Relaxed point defects in Mg2ZnO3 (P-3m1)

Each is one defect in a periodic cell, named by the atoms that it adds and removes. Nearby atoms may have rearranged, and its site needn't be the most stable one. Unless it was free, the lattice is the bulk crystal's, which may come from another functional.

One interstitial S atom (Mg32O48SZn16), loosely relaxed in r2SCAN:
97
Lattice="8.9737 5.181 0 1.4956 7.7714 -7.3067 1.4956 7.7714 7.3067" pbc="T T T"
Zn 1.568 7.816 -7.241
Zn 6.311 10.543 -7.24
O 7.536 11.26 -5.968
O 2.892 8.579 -5.834
Mg 2.974 6.907 -4.784
Mg 4.488 9.499 -4.827
Mg 7.489 9.493 -4.788
Mg 5.982 12.103 -4.79
Mg 8.995 12.101 -4.826
Mg 10.46 14.667 -4.781
O 2.987 5.205 -3.659
O 8.991 15.527 -3.659
O 4.485 7.76 -3.584
O 7.5 7.755 -3.591
O 2.981 10.367 -3.582
O 5.998 10.372 -3.579
O 8.972 10.367 -3.634
O 10.437 12.934 -3.579
O 4.482 12.981 -3.592
O 7.483 12.95 -3.634
Mg 8.977 8.63 -2.454
Mg 5.979 13.821 -2.459
Mg 1.483 6.054 -2.417
Mg 4.488 6.061 -2.416
Mg 2.988 8.634 -2.413
Mg 5.981 8.639 -2.422
Mg 4.49 11.225 -2.422
Mg 7.479 11.228 -2.422
Mg 8.976 13.8 -2.416
Mg 10.485 16.398 -2.415
O 1.49 4.331 -1.28
O 4.497 4.334 -1.294
O 8.956 6.897 -1.267
O 4.466 14.67 -1.269
O 7.487 14.665 -1.28
O 8.993 17.269 -1.297
O 2.982 6.895 -1.232
O 5.978 6.915 -1.247
O 4.485 9.5 -1.229
O 7.491 9.496 -1.226
O 2.995 12.083 -1.246
O 5.986 12.105 -1.225
O 8.967 12.084 -1.248
O 10.45 14.677 -1.232
Zn 6.029 5.243 0.009
Zn 1.499 7.772 0.015
Zn 4.459 7.763 0.015
Zn 7.411 7.776 0.008
Zn 2.963 10.338 0.014
Zn 5.971 10.356 0.017
Zn 8.963 10.416 0.008
Zn 4.456 12.891 0.01
Zn 7.523 12.91 0.009
Zn 10.546 18.146 0.007
Zn 1.207 2.763 0.099
Zn 2.998 5.1 0.053
Zn 5.98 15.2 0.087
Zn 8.908 15.587 0.053
O 4.504 6.026 1.241
O 10.462 16.436 1.24
O 1.476 6.041 1.268
O 7.479 6.061 1.278
O 2.976 8.626 1.262
O 5.979 8.633 1.259
O 8.927 8.665 1.335
O 4.48 11.223 1.258
O 7.493 11.233 1.255
O 3.005 13.811 1.276
O 5.986 13.763 1.335
O 8.961 13.802 1.268
O 2.986 3.569 1.469
O 7.58 16.349 1.469
Mg 2.986 6.875 2.414
Mg 5.977 6.886 2.425
Mg 4.475 9.492 2.438
Mg 7.479 9.518 2.432
Mg 2.97 12.098 2.426
Mg 5.999 12.081 2.431
Mg 10.44 14.694 2.414
Mg 1.5 4.338 2.528
Mg 8.975 12.09 2.455
Mg 7.497 14.676 2.526
O 4.48 7.693 3.548
O 2.921 10.398 3.55
O 6.046 10.399 3.557
O 10.433 12.933 3.639
O 8.977 10.367 3.671
O 7.485 12.955 3.671
Mg 2.879 8.571 4.733
Mg 6.082 8.573 4.739
Mg 4.487 11.343 4.741
Mg 7.484 11.231 4.836
Mg 1.484 6.036 4.884
Mg 8.96 13.813 4.883
O 4.477 9.492 5.261
O 8.964 12.086 6.075
S 4.512 9.505 6.838

One interstitial S atom (Mg32O48SZn16, charge +2), loosely relaxed in r2SCAN:
97
Lattice="8.9737 5.181 0 1.4956 7.7714 -7.3067 1.4956 7.7714 7.3067" pbc="T T T"
O 7.504 11.243 -6.011
O 2.924 8.67 -5.744
Mg 7.516 9.489 -4.866
Mg 9.004 12.108 -4.854
Mg 2.996 6.893 -4.802
Mg 6.085 12.107 -4.793
Mg 10.425 14.715 -4.775
Mg 4.555 9.408 -4.678
O 2.999 5.2 -3.651
O 8.975 10.377 -3.673
O 4.506 12.903 -3.695
O 4.518 7.749 -3.595
O 3.029 10.39 -3.604
O 6.006 10.37 -3.64
O 7.501 12.966 -3.641
O 10.457 12.961 -3.613
O 8.971 15.554 -3.626
Mg 8.945 8.65 -2.592
Mg 1.484 6.081 -2.466
Mg 5.993 13.818 -2.458
Mg 4.496 6.057 -2.437
Mg 2.994 8.646 -2.417
Mg 6.007 8.622 -2.41
Mg 4.507 11.234 -2.415
Mg 7.494 11.233 -2.445
Mg 8.99 13.828 -2.434
Mg 10.498 16.422 -2.417
O 8.868 6.87 -1.367
O 1.493 4.394 -1.337
O 2.981 6.93 -1.259
O 5.95 6.905 -1.251
O 3.031 12.109 -1.252
O 8.977 12.111 -1.268
O 7.522 14.676 -1.296
O 9.024 17.271 -1.273
O 4.494 4.351 -1.237
O 4.514 9.507 -1.243
O 7.524 9.481 -1.225
O 6.011 12.108 -1.244
O 4.505 14.701 -1.247
O 10.488 14.697 -1.245
Zn 0.729 3.036 -0.229
Zn 2.995 5.236 -0.082
Zn 5.992 5.191 0.004
Zn 8.946 5.182 -0.01
Zn 7.268 7.738 0.028
Zn 1.518 7.802 -0.004
Zn 4.442 7.781 0.007
Zn 3.018 10.363 0.011
Zn 5.962 10.37 0.019
Zn 8.903 10.545 0.017
Zn 4.489 12.937 0.014
Zn 7.522 12.901 0.01
Zn 6.23 15.207 0.04
Zn 9.056 15.541 0.026
Zn 10.557 18.139 0.002
Zn 7.765 18.163 -0.035
S 2.33 1.653 0.146
O 3.007 2.941 1.045
O 1.524 5.936 1.234
O 4.459 5.969 1.263
O 7.48 6.07 1.258
O 2.994 8.606 1.265
O 5.949 8.627 1.283
O 4.501 11.229 1.268
O 7.475 11.231 1.279
O 3.021 13.849 1.262
O 5.998 13.786 1.326
O 8.999 13.76 1.253
O 7.626 16.326 1.316
O 10.521 16.418 1.256
O 8.906 8.676 1.398
Mg 2.992 6.873 2.433
Mg 3.013 12.101 2.431
Mg 10.484 14.662 2.43
Mg 1.429 4.315 2.521
Mg 5.972 6.91 2.47
Mg 4.481 9.499 2.454
Mg 7.447 9.519 2.477
Mg 5.996 12.087 2.458
Mg 8.987 12.074 2.47
Mg 7.531 14.653 2.49
O 1.507 7.739 3.631
O 2.991 10.366 3.634
O 5.997 10.382 3.638
O 8.983 15.536 3.648
O 4.481 7.765 3.659
O 8.977 10.378 3.681
O 7.491 12.947 3.668
Mg 2.97 8.629 4.808
Mg 6.024 8.641 4.834
Mg 4.501 11.305 4.807
Mg 8.951 13.795 4.842
Mg 1.5 6.05 4.87
Mg 7.493 11.238 4.853
O 4.624 9.68 5.895
O 8.972 12.082 6.063

One interstitial S atom (Mg32O48SZn16, charge +4), loosely relaxed in r2SCAN:
97
Lattice="8.9737 5.181 0 1.4956 7.7714 -7.3067 1.4956 7.7714 7.3067" pbc="T T T"
O 7.454 11.169 -6.052
O 3.266 8.495 -5.827
Mg 5.992 12.069 -4.91
Mg 8.974 12.091 -4.872
Mg 7.565 9.557 -4.765
Mg 10.416 14.725 -4.792
Mg 2.864 6.843 -4.593
Mg 4.502 9.658 -4.573
O 7.5 12.926 -3.7
O 3.008 5.171 -3.626
O 7.515 7.811 -3.596
O 2.967 10.372 -3.614
O 6.029 10.386 -3.596
O 9.011 10.392 -3.641
O 10.464 12.985 -3.625
O 4.506 7.792 -3.533
Mg 5.987 13.616 -2.625
Mg 9.006 13.797 -2.481
Mg 1.487 6.048 -2.385
Mg 4.494 6.064 -2.365
Mg 3.006 8.644 -2.362
Mg 8.981 8.676 -2.425
Mg 4.47 11.247 -2.375
Mg 7.512 11.224 -2.426
Mg 10.476 16.409 -2.444
Mg 6.007 8.656 -2.339
O 1.504 4.353 -1.268
O 4.48 4.356 -1.261
O 2.933 12.079 -1.262
O 9.002 12.091 -1.267
O 4.324 14.597 -1.308
O 7.598 14.607 -1.318
O 10.493 14.666 -1.26
O 2.997 6.919 -1.225
O 6.017 6.914 -1.213
O 9.023 6.885 -1.213
O 4.503 9.538 -1.212
O 7.507 9.525 -1.215
O 5.979 12.158 -1.213
Zn 5.953 15.529 -1.2
O 8.912 17.244 -1.223
Zn 1.495 2.729 -0.074
Zn 4.481 2.727 -0.082
Zn 4.353 12.894 -0.065
Zn 7.591 12.897 -0.071
Zn 9.085 15.485 -0.08
Zn 2.991 5.223 0.009
Zn 5.966 5.209 0.012
Zn 1.53 7.763 0.008
Zn 4.506 7.789 0.029
Zn 7.49 7.782 0.023
Zn 3 10.35 0.013
Zn 5.988 10.381 0.022
Zn 8.981 10.378 0.004
Zn 10.42 18.117 -0.002
S 5.991 15.558 0.905
O 2.998 3.355 1.268
O 1.481 6.045 1.251
O 4.494 6.043 1.276
O 7.555 6.032 1.262
O 5.986 8.645 1.286
O 9.019 8.587 1.256
O 2.989 8.653 1.276
O 4.505 11.309 1.263
O 7.452 11.302 1.256
O 3.063 13.865 1.279
O 8.886 13.883 1.27
O 10.401 16.426 1.254
O 5.99 14.139 1.48
O 7.222 16.267 1.474
Mg 1.487 4.32 2.432
Mg 2.971 6.904 2.428
Mg 5.998 6.905 2.426
Mg 4.485 9.524 2.427
Mg 7.503 9.52 2.396
Mg 2.985 12.1 2.436
Mg 8.966 12.093 2.432
Mg 10.452 14.708 2.398
Mg 5.987 12.033 2.512
Mg 7.616 14.625 2.733
O 2.97 5.138 3.615
O 7.493 7.785 3.631
O 2.972 10.405 3.607
O 5.995 10.38 3.628
O 8.948 10.356 3.635
O 10.415 12.969 3.615
O 4.471 7.768 3.745
O 7.468 12.938 3.691
Mg 2.815 8.749 4.685
Mg 6.133 8.73 4.706
Mg 1.436 6.019 4.798
Mg 4.479 11.275 4.826
Mg 7.476 11.242 4.862
Mg 8.976 13.803 4.932
O 4.475 9.647 5.985
O 8.927 12.056 6.045
Zn 10.343 12.881 7.241

One interstitial S atom (Mg32O48SZn16, charge -1, atomic moments summing to 0.9 μB), loosely relaxed in r2SCAN:
97
Lattice="8.9737 5.181 0 1.4956 7.7714 -7.3067 1.4956 7.7714 7.3067" pbc="T T T"
O 3.057 8.561 -6.011
O 7.585 11.013 -5.958
Mg 3.017 6.875 -4.865
Mg 4.542 9.416 -4.839
Mg 7.52 9.416 -4.839
Mg 8.996 11.924 -4.778
Mg 6.045 11.967 -4.802
Mg 10.623 14.725 -4.771
O 4.513 7.744 -3.66
O 1.533 7.748 -3.628
O 3.048 10.345 -3.594
O 6.027 10.319 -3.606
O 9.028 10.319 -3.598
O 4.548 12.943 -3.647
O 7.504 12.93 -3.598
O 9.043 15.558 -3.597
Mg 4.517 6.007 -2.494
Mg 6.025 8.615 -2.469
Mg 1.54 6.037 -2.446
Mg 3.028 8.613 -2.428
Mg 9.043 8.625 -2.435
Mg 4.528 11.203 -2.422
Mg 7.522 11.208 -2.403
Mg 6.021 13.813 -2.408
Mg 9.029 13.803 -2.412
Mg 10.52 16.4 -2.408
O 4.564 4.216 -1.488
O 5.993 6.913 -1.382
O 1.538 4.321 -1.27
O 3.017 6.905 -1.293
O 9.067 6.929 -1.305
O 4.529 9.48 -1.268
O 7.535 9.5 -1.282
O 3.045 12.07 -1.253
O 4.533 14.653 -1.255
O 10.51 14.669 -1.258
O 6.024 12.068 -1.246
O 9.026 12.077 -1.244
O 7.53 14.664 -1.234
O 9.036 17.254 -1.244
Zn 5.964 5.101 -0.27
Zn 2.855 5.204 -0.094
Zn 4.574 7.819 -0.118
Zn 3.157 15.459 -0.055
Zn 1.523 2.542 0.037
Zn 1.57 7.819 0.038
Zn 7.501 7.944 -0.035
Zn 3.011 10.373 0.028
Zn 6.017 10.411 0.024
Zn 9.009 10.389 0.029
Zn 4.529 12.925 0.023
Zn 7.546 12.975 0.025
Zn 6.075 15.564 0.035
Zn 9.023 15.568 0.031
Zn 10.489 18.132 0.031
Zn 4.501 2.724 0.072
O 4.438 5.075 0.84
S 7.471 6.034 1.146
O 2.916 3.236 1.34
O 1.541 6.069 1.283
O 9.061 8.684 1.286
O 2.928 8.774 1.28
O 6.127 8.843 1.256
O 4.535 11.239 1.27
O 7.563 11.275 1.26
O 3.054 13.743 1.282
O 6.022 13.795 1.259
O 9.018 13.822 1.276
O 7.531 16.34 1.295
O 10.516 16.393 1.29
O 4.549 6.884 1.486
Mg 1.585 4.308 2.441
Mg 4.536 9.473 2.417
Mg 7.561 9.524 2.45
Mg 3.047 12.05 2.449
Mg 6.035 12.071 2.443
Mg 9.027 12.103 2.444
Mg 7.518 14.643 2.446
Mg 2.967 6.966 2.496
Mg 10.502 14.702 2.466
Mg 5.996 7.043 2.668
O 6.047 10.336 3.623
O 9.045 10.344 3.642
O 4.518 12.944 3.634
O 7.544 12.943 3.613
O 1.54 7.776 3.672
O 3.053 10.37 3.668
O 9.028 15.527 3.661
O 4.539 7.842 3.822
Mg 4.548 11.195 4.832
Mg 7.543 11.176 4.799
Mg 1.541 6.016 4.856
Mg 3.057 8.662 4.891
Mg 6.034 8.681 4.944
Mg 9.036 13.815 4.865
O 9.025 12.029 5.963
O 4.544 9.511 6.098

One interstitial S atom (Mg32O48SZn16, charge +1, atomic moments summing to 0.9 μB), loosely relaxed in r2SCAN:
97
Lattice="8.9737 5.181 0 1.4956 7.7714 -7.3067 1.4956 7.7714 7.3067" pbc="T T T"
Zn 1.523 7.789 -7.249
O 2.888 8.575 -5.886
O 7.531 11.256 -5.931
Mg 2.956 6.9 -4.784
Mg 4.46 9.483 -4.788
Mg 7.476 9.492 -4.803
Mg 5.976 12.091 -4.804
Mg 8.987 12.097 -4.809
Mg 10.444 14.654 -4.785
O 2.977 5.202 -3.659
O 8.985 15.52 -3.66
O 4.474 7.757 -3.595
O 7.487 7.76 -3.614
O 2.973 10.359 -3.594
O 5.982 10.362 -3.601
O 8.972 10.356 -3.62
O 10.437 12.934 -3.581
O 4.48 12.967 -3.615
O 7.473 12.956 -3.62
Mg 1.479 6.044 -2.409
Mg 4.488 6.065 -2.428
Mg 2.98 8.629 -2.406
Mg 5.978 8.639 -2.422
Mg 8.977 8.627 -2.449
Mg 4.489 11.221 -2.422
Mg 7.473 11.224 -2.423
Mg 5.977 13.824 -2.45
Mg 8.966 13.803 -2.409
Mg 10.487 16.397 -2.428
O 4.507 4.356 -1.325
O 5.991 6.92 -1.256
O 3.006 12.089 -1.256
O 9.019 17.27 -1.324
O 1.51 4.282 -1.248
O 2.982 6.892 -1.234
O 8.99 6.899 -1.246
O 4.484 9.498 -1.232
O 7.493 9.493 -1.231
O 5.984 12.106 -1.23
O 8.963 12.083 -1.242
O 4.487 14.7 -1.25
O 7.455 14.709 -1.248
O 10.449 14.679 -1.234
Zn 2.99 5.131 0.027
Zn 6.043 5.295 0.011
Zn 4.452 7.77 0.011
Zn 7.408 7.794 0.014
Zn 2.971 10.33 0.011
Zn 5.972 10.356 0.012
Zn 8.96 10.407 0.011
Zn 4.47 12.883 0.014
Zn 7.51 12.915 0.011
Zn 10.468 12.951 0.015
Zn 8.931 15.568 0.027
Zn 10.604 18.131 0.012
Zn 1.201 2.699 0.121
Zn 5.926 15.233 0.117
O 4.494 6.009 1.239
O 10.442 16.434 1.239
O 1.482 6.036 1.263
O 7.471 6.057 1.281
O 2.97 8.623 1.264
O 5.966 8.626 1.26
O 8.917 8.653 1.33
O 4.47 11.217 1.26
O 7.483 11.228 1.255
O 3.001 13.807 1.282
O 5.97 13.759 1.331
O 8.959 13.81 1.264
O 2.934 3.519 1.426
O 7.507 16.326 1.426
Mg 2.987 6.88 2.421
Mg 5.967 6.884 2.436
Mg 4.47 9.49 2.428
Mg 7.47 9.512 2.431
Mg 2.962 12.09 2.437
Mg 5.992 12.077 2.432
Mg 8.979 12.092 2.442
Mg 10.444 14.692 2.42
Mg 1.472 4.338 2.515
Mg 7.484 14.651 2.516
O 4.48 7.723 3.582
O 2.946 10.382 3.583
O 6.025 10.387 3.573
O 10.441 12.937 3.646
O 8.981 10.37 3.659
O 7.491 12.956 3.66
Mg 2.895 8.581 4.746
Mg 6.077 8.583 4.729
Mg 4.491 11.334 4.73
Mg 7.506 11.242 4.788
Mg 1.492 6.041 4.875
Mg 8.97 13.817 4.876
O 4.479 9.494 5.408
O 8.964 12.084 6.082
S 4.68 9.605 6.952
Zn 6.502 10.663 7.237

One interstitial S atom (Mg32O48SZn16, charge +3, atomic moments summing to 0.8 μB), loosely relaxed in r2SCAN:
97
Lattice="8.9737 5.181 0 1.4956 7.7714 -7.3067 1.4956 7.7714 7.3067" pbc="T T T"
O 3.4 8.897 -6.225
O 7.527 11.251 -6.011
Mg 7.525 9.501 -4.855
Mg 9.013 12.11 -4.871
Mg 3.032 6.814 -4.79
Mg 6.043 12.104 -4.803
Mg 10.429 14.74 -4.785
Mg 4.617 9.463 -4.626
O 1.556 7.794 -3.714
O 8.995 10.381 -3.695
O 7.508 12.958 -3.659
O 4.501 7.75 -3.648
O 3.015 10.326 -3.616
O 6.051 10.348 -3.582
O 4.5 12.93 -3.643
O 8.962 15.529 -3.628
Mg 8.954 8.657 -2.626
Mg 1.494 6.075 -2.485
Mg 5.987 13.792 -2.459
Mg 4.486 6.024 -2.443
Mg 3.002 8.632 -2.421
Mg 6.021 8.607 -2.397
Mg 4.511 11.223 -2.403
Mg 7.509 11.233 -2.445
Mg 8.987 13.818 -2.448
Mg 10.492 16.384 -2.426
O 1.474 4.41 -1.377
O 8.918 6.824 -1.337
O 2.994 6.913 -1.282
O 5.948 6.859 -1.265
O 3.016 12.073 -1.253
O 8.989 12.115 -1.292
O 7.508 14.648 -1.272
O 10.488 14.664 -1.253
O 9.008 17.221 -1.297
O 4.427 4.219 -1.191
O 7.562 9.433 -1.2
O 4.526 9.48 -1.24
O 6.018 12.08 -1.235
O 4.476 14.656 -1.23
Zn 9.537 8.261 -0.274
Zn 2.968 5.267 -0.065
Zn 5.965 5.165 0.007
Zn 7.199 7.715 0.048
Zn 1.504 7.8 -0.004
Zn 4.422 7.777 0.016
Zn 3.012 10.346 0.009
Zn 5.967 10.364 0.028
Zn 8.904 10.595 0.026
Zn 4.499 12.911 0.004
Zn 7.495 12.936 0.006
Zn 6.087 15.269 -0.045
Zn 9.037 15.5 0.008
Zn 7.881 18.1 0.002
Zn 10.591 18.11 0
S 2.538 2.346 0.238
O 1.506 5.992 1.235
O 4.487 6.005 1.248
O 7.561 6.074 1.238
O 2.981 8.612 1.266
O 5.945 8.627 1.298
O 4.494 11.224 1.271
O 7.464 11.231 1.289
O 5.99 13.817 1.305
O 8.972 13.789 1.26
O 3.061 13.89 1.253
O 7.563 16.425 1.259
O 10.501 16.425 1.251
O 8.922 8.667 1.431
O 2.983 3.382 1.518
Mg 2.99 6.878 2.444
Mg 3.019 12.086 2.428
Mg 10.474 14.654 2.427
Mg 1.454 4.329 2.526
Mg 5.966 6.901 2.478
Mg 4.469 9.483 2.459
Mg 7.444 9.507 2.488
Mg 5.99 12.069 2.463
Mg 8.974 12.077 2.475
Mg 7.506 14.66 2.459
O 2.988 10.341 3.648
O 10.457 12.916 3.642
O 8.971 15.531 3.635
O 4.471 7.751 3.667
O 5.962 10.341 3.689
O 8.976 10.356 3.681
O 4.503 12.934 3.658
O 7.467 12.932 3.675
Mg 2.934 8.574 4.819
Mg 6.012 8.584 4.839
Mg 4.465 11.236 4.816
Mg 7.487 11.198 4.843
Mg 8.946 13.782 4.836
Mg 1.496 6.019 4.864
O 4.438 9.318 6.023
O 8.932 12.046 6.06
Zn 10.398 12.908 7.217

One interstitial Ni atom (Mg32NiO48Zn16, charge +2, atomic moments summing to 2 μB), loosely relaxed in r2SCAN:
97
Lattice="8.9737 5.181 0 1.4956 7.7714 -7.3067 1.4956 7.7714 7.3067" pbc="T T T"
O 3.048 8.616 -6.036
O 7.511 11.188 -6.031
Mg 3.028 6.883 -4.854
Mg 7.495 9.478 -4.893
Mg 4.534 9.471 -4.827
Mg 6.025 12.067 -4.842
Mg 9.015 12.052 -4.85
Mg 10.523 14.638 -4.813
O 1.54 7.749 -3.651
O 4.511 7.743 -3.653
O 6.013 10.341 -3.657
O 9.015 10.343 -3.687
O 3.05 10.339 -3.619
O 4.542 12.94 -3.634
O 7.507 12.931 -3.641
O 9.007 15.522 -3.625
Mg 9.024 8.605 -2.701
Mg 1.523 6.029 -2.467
Mg 4.488 6.003 -2.463
Mg 3.026 8.618 -2.453
Mg 5.987 8.607 -2.476
Mg 7.502 11.228 -2.472
Mg 4.53 11.204 -2.427
Mg 6.007 13.798 -2.424
Mg 9.015 13.819 -2.448
Mg 10.518 16.399 -2.431
O 5.95 6.858 -1.351
O 7.436 9.515 -1.364
O 4.478 4.278 -1.26
O 3.039 12.083 -1.251
O 9.009 12.122 -1.338
O 7.513 14.674 -1.257
O 10.514 14.683 -1.262
O 1.471 4.262 -1.231
O 2.978 6.868 -1.246
O 9.009 6.94 -1.239
O 4.516 9.454 -1.238
O 6.027 12.078 -1.24
O 4.517 14.683 -1.241
O 9.015 17.262 -1.249
Zn 8.764 8.715 -0.331
Zn 5.937 4.998 -0.006
Zn 3.021 5.149 0.018
Zn 4.385 7.754 -0.009
Zn 1.586 7.898 -0.012
Zn 6.008 10.349 -0.003
Zn 3.048 10.386 -0.002
Zn 4.518 12.937 0.006
Zn 7.438 13.032 -0.004
Zn 3.033 15.516 0.018
Zn 6.022 15.5 0.011
Zn 9.014 15.544 -0.002
Zn 7.542 18.073 0.004
Zn 10.524 18.108 0.004
Ni 1.788 2.434 0.086
Zn 6.968 7.368 0.153
Zn 9.088 10.946 0.15
O 4.561 6.036 1.245
O 9.012 13.753 1.243
O 3.053 3.428 1.27
O 1.597 6.04 1.337
O 7.533 5.977 1.33
O 3.035 8.619 1.281
O 6.028 8.619 1.296
O 4.545 11.2 1.259
O 7.525 11.194 1.288
O 3.035 13.801 1.258
O 6.012 13.791 1.28
O 7.505 16.374 1.256
O 10.51 16.377 1.255
O 9.095 8.585 1.462
Mg 3.053 12.078 2.403
Mg 10.506 14.64 2.415
Mg 7.506 14.651 2.447
Mg 1.571 4.305 2.511
Mg 3.047 6.898 2.483
Mg 4.531 9.483 2.455
Mg 7.531 9.473 2.489
Mg 6.019 12.062 2.456
Mg 9.016 12.099 2.548
Mg 5.995 6.867 2.551
O 3.041 10.334 3.626
O 9.005 15.508 3.615
O 1.533 7.772 3.687
O 4.521 7.753 3.673
O 6.021 10.338 3.661
O 9.021 10.361 3.691
O 4.506 12.92 3.663
O 7.504 12.927 3.661
Mg 1.536 6.035 4.893
Mg 3.032 8.617 4.867
Mg 6.028 8.62 4.873
Mg 4.517 11.193 4.853
Mg 7.506 11.2 4.867
Mg 8.995 13.8 4.861
O 4.529 9.473 6.038
O 8.991 12.1 6.075

One interstitial Ni atom (Mg32NiO48Zn16, charge +4, atomic moments summing to 1.9 μB), loosely relaxed in r2SCAN:
97
Lattice="8.9737 5.181 0 1.4956 7.7714 -7.3067 1.4956 7.7714 7.3067" pbc="T T T"
Ni 4.513 9.575 -6.928
O 3.086 8.681 -6.05
O 7.533 11.262 -5.958
Mg 2.999 6.882 -4.817
Mg 7.488 9.522 -4.831
Mg 6.009 12.087 -4.826
Mg 9.003 12.1 -4.834
Mg 10.453 14.696 -4.815
Mg 4.486 9.485 -4.539
O 1.515 7.778 -3.66
O 7.451 7.777 -3.677
O 4.482 12.924 -3.669
O 2.983 5.163 -3.636
O 4.483 7.747 -3.601
O 2.981 10.359 -3.6
O 5.997 10.364 -3.593
O 8.981 10.363 -3.643
O 7.488 12.952 -3.643
O 8.966 15.529 -3.639
Mg 1.498 6.041 -2.451
Mg 8.94 8.635 -2.527
Mg 5.974 13.782 -2.506
Mg 8.978 13.807 -2.45
Mg 4.48 6.038 -2.438
Mg 2.966 8.61 -2.392
Mg 6.006 8.615 -2.394
Mg 4.491 11.246 -2.396
Mg 7.488 11.227 -2.439
Mg 10.473 16.395 -2.44
O 1.499 4.324 -1.262
O 4.463 4.325 -1.266
O 5.973 6.904 -1.251
O 8.929 6.856 -1.305
O 8.993 12.097 -1.253
O 4.442 14.652 -1.283
O 7.492 14.668 -1.258
O 8.985 17.216 -1.285
O 2.99 6.9 -1.234
O 4.507 9.502 -1.227
O 7.515 9.487 -1.217
O 3 12.072 -1.247
O 6.004 12.109 -1.222
O 10.477 14.672 -1.236
Zn 0.975 2.815 -0.131
Zn 5.946 15.056 -0.101
Zn 2.986 5.184 -0.007
Zn 6.029 5.286 0.02
Zn 1.492 7.751 0.008
Zn 4.441 7.764 0.018
Zn 7.34 7.783 0.03
Zn 2.977 10.324 0.014
Zn 5.965 10.348 0.024
Zn 8.928 10.44 0.018
Zn 4.461 12.851 0.026
Zn 7.523 12.884 0.014
Zn 8.995 15.518 -0.017
Zn 10.611 18.121 0.018
O 1.472 6.006 1.243
O 4.478 6.011 1.249
O 8.925 13.823 1.242
O 10.428 16.418 1.24
O 2.992 3.41 1.295
O 7.523 6.067 1.253
O 2.947 8.605 1.256
O 5.935 8.613 1.273
O 8.918 8.65 1.34
O 4.447 11.187 1.268
O 7.441 11.2 1.264
O 3.035 13.838 1.262
O 5.97 13.752 1.327
O 7.396 16.452 1.278
Mg 2.974 6.885 2.445
Mg 10.447 14.671 2.44
Mg 1.465 4.313 2.485
Mg 5.976 6.897 2.47
Mg 4.459 9.476 2.465
Mg 7.448 9.488 2.475
Mg 2.987 12.085 2.467
Mg 5.964 12.066 2.473
Mg 8.968 12.081 2.455
Mg 7.462 14.656 2.483
O 2.966 10.353 3.646
O 10.439 12.93 3.64
O 4.469 7.747 3.655
O 5.968 10.351 3.659
O 8.965 10.354 3.658
O 7.472 12.936 3.656
Mg 1.477 6.026 4.848
Mg 2.941 8.598 4.809
Mg 5.996 8.604 4.83
Mg 4.473 11.233 4.828
Mg 7.498 11.229 4.784
Mg 8.947 13.799 4.841
O 4.456 9.471 5.919
O 8.929 12.051 6.074
Zn 6.524 10.632 7.18
Zn 10.429 12.926 7.278

One interstitial Ni atom (Mg32NiO48Zn16), loosely relaxed in r2SCAN:
97
Lattice="8.9737 5.181 0 1.4956 7.7714 -7.3067 1.4956 7.7714 7.3067" pbc="T T T"
Zn 1.532 7.794 -7.276
O 2.912 8.604 -5.961
O 7.55 11.273 -5.973
Mg 5.977 12.082 -4.852
Mg 2.982 6.904 -4.829
Mg 4.459 9.503 -4.759
Mg 7.489 9.513 -4.805
Mg 8.992 12.1 -4.833
Mg 10.458 14.681 -4.833
O 7.474 12.94 -3.653
O 2.975 5.177 -3.641
O 4.459 7.758 -3.594
O 7.49 7.76 -3.605
O 2.98 10.356 -3.618
O 5.975 10.38 -3.593
O 8.973 10.358 -3.635
O 10.452 12.94 -3.621
O 8.965 15.54 -3.641
Mg 5.976 13.775 -2.517
Mg 1.488 6.037 -2.424
Mg 4.477 6.065 -2.435
Mg 2.973 8.62 -2.41
Mg 5.982 8.633 -2.424
Mg 8.974 8.623 -2.435
Mg 4.483 11.222 -2.427
Mg 7.476 11.222 -2.432
Mg 8.979 13.801 -2.439
Mg 10.473 16.381 -2.445
O 1.478 4.328 -1.251
O 4.507 4.391 -1.322
O 5.982 6.928 -1.253
O 2.996 12.064 -1.266
O 8.972 12.062 -1.257
O 4.423 14.618 -1.319
O 7.5 14.579 -1.321
O 9.068 17.288 -1.327
O 2.978 6.897 -1.234
O 8.941 6.899 -1.241
O 4.475 9.495 -1.238
O 7.473 9.501 -1.244
O 5.971 12.093 -1.229
O 10.452 14.667 -1.243
Zn 5.904 14.969 -0.118
Zn 1.431 2.621 0.01
Zn 2.978 5.162 0.026
Zn 6.06 5.319 0.023
Zn 4.466 7.772 0.016
Zn 7.478 7.797 0.017
Zn 2.94 10.317 0.015
Zn 5.974 10.328 0.019
Zn 8.979 10.35 0.013
Zn 4.426 12.807 0.023
Zn 7.541 12.859 0.011
Zn 10.454 12.961 0.007
Zn 8.849 15.607 0.027
Zn 10.559 18.12 0.004
Ni 6.455 16.984 0.178
O 2.967 3.533 1.324
O 4.5 6.044 1.257
O 1.477 6.062 1.268
O 7.482 6.064 1.293
O 2.972 8.625 1.272
O 5.975 8.628 1.275
O 8.967 8.637 1.279
O 4.469 11.189 1.279
O 7.476 11.203 1.274
O 5.966 13.719 1.344
O 3.01 13.795 1.266
O 8.946 13.818 1.26
O 10.447 16.42 1.251
O 7.526 16.372 1.543
Mg 2.978 6.903 2.437
Mg 8.974 12.093 2.441
Mg 10.441 14.688 2.438
Mg 1.49 4.326 2.459
Mg 5.979 6.913 2.466
Mg 4.465 9.482 2.461
Mg 7.471 9.482 2.459
Mg 2.974 12.079 2.46
Mg 5.973 12.056 2.466
Mg 7.468 14.655 2.502
O 4.471 7.746 3.637
O 2.949 10.373 3.611
O 5.987 10.365 3.64
O 8.983 10.366 3.64
O 2.982 5.18 3.657
O 10.447 12.947 3.653
O 7.487 12.95 3.66
Mg 2.943 8.623 4.827
Mg 7.507 11.239 4.791
Mg 4.466 11.255 4.84
Mg 1.477 6.026 4.85
Mg 5.943 8.65 4.902
Mg 8.972 13.82 4.875
O 4.337 9.57 5.811
O 8.96 12.09 6.069
Zn 6.428 10.709 7.185
